Relaxed structures from a DFT study of HNEtMe adsorbed on bare monoclinic HfO2(-111)

They can include metastable forms and reference structures, such as a clean host or a free molecule. Learned potentials proposed many of the starting structures, and made any amorphous part.

A slab (C3H9Hf36NO72), relaxed in r2SCAN+rVV10 with the first 36 atoms held:
121
Lattice="11.8704 0 0 -4.9449 11.0328 0 0 0 30" pbc="T T F"
O 7.925 3.174 5
O 2.319 6.852 5
O -3.286 10.529 5
O 10.59 0.415 5.448
O 4.985 4.093 5.448
O -0.62 7.771 5.448
O 4.385 0.5 5.553
O -1.22 4.177 5.553
O 5.045 7.855 5.553
O 8.164 0.628 5.949
Hf 9.442 2.306 5.904
O 2.559 4.306 5.949
Hf 3.837 5.984 5.904
O -3.046 7.983 5.949
Hf -1.768 9.662 5.904
O 1.771 1.988 6.135
O 8.036 5.665 6.135
O 2.431 9.343 6.135
Hf 3.791 2.556 6.16
Hf -1.815 6.234 6.16
Hf 4.451 9.911 6.16
Hf 6.25 0.095 6.445
Hf 0.579 0.316 6.425
Hf 0.645 3.773 6.445
Hf 6.844 3.994 6.425
Hf 6.91 7.45 6.445
Hf 1.239 7.671 6.425
O 5.826 2.099 6.943
O 0.221 5.776 6.943
O 6.486 9.454 6.943
O -0.571 2.208 7.154
O 5.695 5.886 7.154
O 0.089 9.564 7.154
O 8.513 3.061 7.492
O 2.908 6.738 7.492
O -2.697 10.416 7.492
O 3.739 2.892 8.132
O -1.863 6.58 8.128
O 4.393 10.258 8.134
O 6.644 0.181 8.501
O 1.034 3.86 8.495
O 7.294 7.537 8.496
O 0.226 0.267 8.733
O 6.489 3.937 8.736
O 0.889 7.621 8.735
Hf 5.493 2.018 9.032
Hf -0.118 5.701 9.031
Hf 6.131 9.39 9.049
O 4.214 0.432 9.188
O -1.396 4.113 9.175
O 4.87 7.781 9.19
Hf -0.288 2.242 9.27
Hf 5.979 5.92 9.268
Hf 0.379 9.601 9.272
Hf 8.539 3.545 9.494
Hf 2.934 7.215 9.499
Hf -2.669 10.895 9.495
O 9.648 1.68 9.595
O 4.036 5.346 9.577
O -1.559 9.027 9.583
Hf 2.769 3.755 9.739
Hf -2.839 7.434 9.731
Hf 8.398 0.068 9.774
O 1.759 1.839 10.045
O 8.025 5.524 10.03
O 2.421 9.195 10.058
O 7.224 1.913 10.286
O 1.612 5.593 10.279
O -3.98 9.274 10.262
O 4.514 2.876 10.65
O -1.094 6.549 10.647
O 5.162 10.221 10.658
O -0.241 2.785 11.266
O 6.004 6.395 11.277
O 0.409 10.101 11.279
O 8.811 3.605 11.608
O 3.217 7.242 11.613
O -2.372 10.932 11.617
O 2.427 3.684 11.834
O -3.181 7.364 11.823
O 8.048 0.01 11.886
Hf 1.404 1.789 12.322
Hf 7.599 2.03 12.326
Hf 7.671 5.475 12.34
Hf 1.999 5.684 12.328
Hf 2.074 9.136 12.336
Hf -3.612 9.367 12.304
O 0.205 0.127 12.507
Hf 4.455 3.225 12.618
O 6.472 3.805 12.638
Hf -1.145 6.912 12.612
O 0.869 7.478 12.606
Hf 5.117 10.583 12.729
Hf -1.202 3.494 12.848
O 6.354 8.828 12.821
O 5.691 1.484 12.864
O 0.1 5.166 12.885
Hf 5.07 7.152 12.861
Hf -0.529 10.833 12.865
O 9.455 1.694 13.221
O 3.861 5.283 13.231
O -1.747 8.963 13.223
O 3.251 1.687 13.332
O -2.341 5.375 13.325
O 3.908 8.993 13.346
O 0.281 2.55 13.774
O 6.591 6.292 13.777
O 0.982 9.946 13.774
H 7.78 0.002 14.888
H -4.085 10.659 14.89
H 10.79 0.851 15.013
N 5.699 10.872 15.039
H 6.91 9.176 15.366
C 6.963 10.259 15.484
C 8.291 0.3 15.805
H 8.472 1.377 15.793
H 4.443 9.49 15.961
C 4.633 10.564 16.026
H -4.703 10.494 16.533
H 7.602 0.08 16.622
H 5.02 10.772 17.032

A slab (C3H9Hf36NO72), relaxed in r2SCAN+rVV10 with the first 36 atoms held:
121
Lattice="11.8704 0 0 -4.9449 11.0328 0 0 0 30" pbc="T T F"
O 7.925 3.174 5
O 2.319 6.852 5
O -3.286 10.529 5
O 10.59 0.415 5.448
O 4.985 4.093 5.448
O -0.62 7.771 5.448
O 4.385 0.5 5.553
O -1.22 4.177 5.553
O 5.045 7.855 5.553
O 8.164 0.628 5.949
Hf 9.442 2.306 5.904
O 2.559 4.306 5.949
Hf 3.837 5.984 5.904
O -3.046 7.983 5.949
Hf -1.768 9.662 5.904
O 1.771 1.988 6.135
O 8.036 5.665 6.135
O 2.431 9.343 6.135
Hf 3.791 2.556 6.16
Hf -1.815 6.234 6.16
Hf 4.451 9.911 6.16
Hf 6.25 0.095 6.445
Hf 0.579 0.316 6.425
Hf 0.645 3.773 6.445
Hf 6.844 3.994 6.425
Hf 6.91 7.45 6.445
Hf 1.239 7.671 6.425
O 5.826 2.099 6.943
O 0.221 5.776 6.943
O 6.486 9.454 6.943
O -0.571 2.208 7.154
O 5.695 5.886 7.154
O 0.089 9.564 7.154
O 8.513 3.061 7.492
O 2.908 6.738 7.492
O -2.697 10.416 7.492
O 3.737 2.891 8.132
O -1.863 6.579 8.128
O 4.393 10.256 8.133
O 6.643 0.18 8.5
O 1.034 3.859 8.496
O 7.294 7.536 8.496
O 0.227 0.268 8.732
O 6.488 3.938 8.735
O 0.89 7.621 8.736
Hf 5.492 2.018 9.032
Hf -0.117 5.701 9.031
Hf 6.133 9.389 9.047
O 4.215 0.432 9.191
O -1.395 4.113 9.178
O 4.87 7.782 9.191
Hf -0.289 2.241 9.271
Hf 5.979 5.92 9.268
Hf 0.38 9.601 9.274
Hf 8.538 3.545 9.493
Hf 2.934 7.217 9.5
Hf -2.669 10.896 9.496
O 9.646 1.681 9.593
O 4.035 5.346 9.578
O -1.559 9.027 9.583
Hf 2.768 3.755 9.74
Hf -2.838 7.434 9.731
Hf 8.397 0.067 9.771
O 1.757 1.839 10.049
O 8.024 5.525 10.029
O 2.421 9.196 10.06
O 7.223 1.913 10.283
O 1.611 5.593 10.28
O -3.979 9.275 10.261
O 4.512 2.877 10.649
O -1.092 6.551 10.648
O 5.167 10.225 10.652
O -0.25 2.772 11.273
O 6.003 6.394 11.277
O 0.408 10.096 11.284
O 8.81 3.605 11.606
O 3.215 7.242 11.615
O -2.369 10.931 11.616
O 2.423 3.684 11.836
O -3.18 7.362 11.823
O 8.052 0.011 11.883
Hf 1.4 1.786 12.327
Hf 7.593 2.032 12.324
Hf 7.669 5.475 12.339
Hf 1.997 5.685 12.329
Hf 2.072 9.142 12.347
Hf -3.609 9.366 12.303
O 0.214 0.12 12.519
Hf 4.451 3.226 12.617
O 6.468 3.807 12.634
Hf -1.145 6.91 12.613
O 0.871 7.478 12.619
Hf 5.117 10.573 12.721
O 6.355 8.824 12.814
O 5.686 1.487 12.861
Hf -1.212 3.493 12.851
O 0.097 5.161 12.88
Hf 5.068 7.15 12.861
Hf -0.53 10.834 12.869
O 9.428 1.705 13.242
O 3.859 5.282 13.231
O -1.746 8.962 13.226
O 3.248 1.688 13.335
O -2.343 5.375 13.327
O 3.914 8.992 13.347
O 0.267 2.54 13.781
O 6.59 6.29 13.777
O 0.988 9.958 13.781
H 10.962 0.876 14.849
N 5.691 10.944 14.966
H -4.159 10.39 15.063
H 8.548 0.124 15.166
H 6.567 9.107 15.512
C 6.777 10.174 15.587
C 4.466 10.956 15.807
H 4.33 9.944 16.192
H 9.562 1.957 16.505
H 6.922 10.444 16.636
C 9.468 0.951 16.922
H 8.555 0.918 17.518
H 10.312 0.781 17.592

A slab (C3H9Hf36NO72), relaxed in r2SCAN+rVV10 with the first 36 atoms held:
121
Lattice="11.8704 0 0 -4.9449 11.0328 0 0 0 30" pbc="T T F"
O 7.925 3.174 5
O 2.319 6.852 5
O -3.286 10.529 5
O 10.59 0.415 5.448
O 4.985 4.093 5.448
O -0.62 7.771 5.448
O 4.385 0.5 5.553
O -1.22 4.177 5.553
O 5.045 7.855 5.553
O 8.164 0.628 5.949
Hf 9.442 2.306 5.904
O 2.559 4.306 5.949
Hf 3.837 5.984 5.904
O -3.046 7.983 5.949
Hf -1.768 9.662 5.904
O 1.771 1.988 6.135
O 8.036 5.665 6.135
O 2.431 9.343 6.135
Hf 3.791 2.556 6.16
Hf -1.815 6.234 6.16
Hf 4.451 9.911 6.16
Hf 6.25 0.095 6.445
Hf 0.579 0.316 6.425
Hf 0.645 3.773 6.445
Hf 6.844 3.994 6.425
Hf 6.91 7.45 6.445
Hf 1.239 7.671 6.425
O 5.826 2.099 6.943
O 0.221 5.776 6.943
O 6.486 9.454 6.943
O -0.571 2.208 7.154
O 5.695 5.886 7.154
O 0.089 9.564 7.154
O 8.513 3.061 7.492
O 2.908 6.738 7.492
O -2.697 10.416 7.492
O 3.734 2.902 8.133
O -1.868 6.569 8.132
O 4.403 10.257 8.128
O 6.634 0.181 8.496
O 1.038 3.858 8.5
O 7.299 7.537 8.495
O 0.229 0.265 8.736
O 6.492 3.945 8.732
O 0.884 7.615 8.735
Hf 5.471 2.035 9.05
Hf -0.113 5.696 9.031
Hf 6.148 9.379 9.031
O 4.21 0.427 9.189
O -1.391 4.109 9.189
O 4.87 7.791 9.174
Hf -0.28 2.246 9.273
Hf 5.976 5.919 9.271
Hf 0.374 9.598 9.267
Hf 8.541 3.539 9.495
Hf 2.933 7.222 9.493
Hf -2.671 10.894 9.5
O 9.652 1.671 9.583
O 4.043 5.358 9.595
O -1.569 9.024 9.578
Hf 8.372 0.079 9.731
Hf -2.837 7.434 9.739
Hf 2.792 3.745 9.773
O 8.023 5.516 10.047
O 2.42 9.201 10.03
O 1.76 1.84 10.057
O 7.232 1.918 10.261
O 1.618 5.592 10.282
O -3.993 9.271 10.28
O -1.094 6.553 10.649
O 5.173 10.226 10.649
O 4.504 2.867 10.658
O -0.252 2.744 11.282
O 6.022 6.463 11.268
O 0.401 10.078 11.276
O 8.844 3.576 11.616
O 3.209 7.28 11.607
O -2.388 10.92 11.615
O 8.03 0.007 11.822
O -3.18 7.362 11.835
O 2.443 3.689 11.881
Hf 1.412 1.787 12.341
Hf 7.6 2.009 12.302
Hf 7.671 5.462 12.316
Hf 1.987 5.707 12.322
Hf 2.066 9.152 12.338
Hf -3.606 9.363 12.329
O 6.475 3.801 12.486
O 0.21 0.122 12.613
Hf -1.153 6.904 12.616
O 0.864 7.485 12.627
Hf 5.121 10.588 12.613
Hf 4.458 3.227 12.73
O 5.698 1.474 12.827
Hf 5.056 7.171 12.848
Hf -1.189 3.478 12.869
O 0.082 5.165 12.863
O 6.365 8.837 12.887
Hf -0.533 10.83 12.86
O 9.466 1.605 13.223
O 3.827 5.372 13.233
O -1.744 8.96 13.229
O 3.254 1.642 13.339
O -2.358 5.366 13.332
O 3.924 9.052 13.324
O 0.326 2.598 13.778
O 6.53 6.203 13.777
O 0.986 9.966 13.775
H 5.542 4.58 14.751
H 7.169 3.042 14.93
N 5.16 3.652 14.972
H 6.045 1.799 15.512
C 6.272 2.863 15.527
H 3.33 4.486 15.51
H 3.049 1.995 15.669
C 4.089 3.861 15.984
C 3.471 2.572 16.491
H 6.503 3.172 16.552
H 4.509 4.432 16.822
H 4.194 1.956 17.026
H 2.665 2.812 17.185

A slab (C3H9Hf36NO72), relaxed in r2SCAN+rVV10 with the first 36 atoms held:
121
Lattice="11.8704 0 0 -4.9449 11.0328 0 0 0 30" pbc="T T F"
O 7.925 3.174 5
O 2.319 6.852 5
O -3.286 10.529 5
O 10.59 0.415 5.448
O 4.985 4.093 5.448
O -0.62 7.771 5.448
O 4.385 0.5 5.553
O -1.22 4.177 5.553
O 5.045 7.855 5.553
O 8.164 0.628 5.949
Hf 9.442 2.306 5.904
O 2.559 4.306 5.949
Hf 3.837 5.984 5.904
O -3.046 7.983 5.949
Hf -1.768 9.662 5.904
O 1.771 1.988 6.135
O 8.036 5.665 6.135
O 2.431 9.343 6.135
Hf 3.791 2.556 6.16
Hf -1.815 6.234 6.16
Hf 4.451 9.911 6.16
Hf 6.25 0.095 6.445
Hf 0.579 0.316 6.425
Hf 0.645 3.773 6.445
Hf 6.844 3.994 6.425
Hf 6.91 7.45 6.445
Hf 1.239 7.671 6.425
O 5.826 2.099 6.943
O 0.221 5.776 6.943
O 6.486 9.454 6.943
O -0.571 2.208 7.154
O 5.695 5.886 7.154
O 0.089 9.564 7.154
O 8.513 3.061 7.492
O 2.908 6.738 7.492
O -2.697 10.416 7.492
O 3.734 2.904 8.133
O -1.867 6.57 8.132
O 4.403 10.258 8.128
O 6.634 0.182 8.496
O 1.038 3.858 8.5
O 7.3 7.537 8.495
O 0.229 0.266 8.736
O 6.492 3.945 8.734
O 0.884 7.615 8.736
Hf 5.472 2.033 9.049
Hf -0.113 5.696 9.031
Hf 6.148 9.379 9.03
O 4.209 0.426 9.184
O -1.392 4.11 9.189
O 4.87 7.79 9.173
Hf -0.281 2.247 9.273
Hf 5.977 5.92 9.272
Hf 0.374 9.598 9.267
Hf 8.54 3.54 9.497
Hf 2.934 7.223 9.493
Hf -2.671 10.894 9.499
O 9.651 1.673 9.586
O 4.044 5.357 9.598
O -1.568 9.023 9.58
Hf 8.371 0.08 9.731
Hf -2.837 7.432 9.739
Hf 2.793 3.744 9.772
O 8.024 5.517 10.047
O 2.42 9.202 10.028
O 1.76 1.841 10.059
O 7.229 1.92 10.266
O 1.62 5.591 10.281
O -3.994 9.27 10.278
O -1.093 6.551 10.649
O 5.171 10.227 10.646
O 4.5 2.856 10.657
O -0.248 2.752 11.28
O 6.023 6.463 11.27
O 0.406 10.088 11.274
O 8.837 3.579 11.623
O 3.21 7.284 11.605
O -2.386 10.916 11.609
O 8.029 0.01 11.823
O -3.177 7.363 11.835
O 2.448 3.691 11.884
Hf 1.416 1.787 12.34
Hf 7.602 2.011 12.308
Hf 7.667 5.468 12.326
Hf 1.993 5.712 12.319
Hf 2.069 9.155 12.338
Hf -3.604 9.364 12.326
O 6.462 3.809 12.501
O 0.214 0.125 12.608
Hf -1.15 6.904 12.616
O 0.865 7.488 12.623
Hf 5.124 10.591 12.61
Hf 4.46 3.229 12.727
O 5.706 1.48 12.85
Hf -1.185 3.48 12.868
O 0.089 5.168 12.867
Hf 5.062 7.173 12.852
O 6.367 8.845 12.886
Hf -0.534 10.829 12.858
O 9.481 1.6 13.211
O 3.836 5.379 13.233
O -1.741 8.963 13.23
O 3.255 1.63 13.334
O -2.352 5.367 13.334
O 3.926 9.055 13.326
O 0.331 2.601 13.778
O 6.546 6.229 13.778
O 0.986 9.966 13.775
H 7.538 3.153 14.649
N 4.841 3.507 15.065
H 5.226 4.454 15.061
H 2.839 4.174 15.195
H 5.653 1.602 15.418
C 7.214 3.072 15.689
C 3.528 3.533 15.742
H 3.116 2.525 15.751
C 5.774 2.618 15.801
H 7.352 4.068 16.115
H 7.877 2.373 16.197
H 3.621 3.902 16.767
H 5.491 2.607 16.86
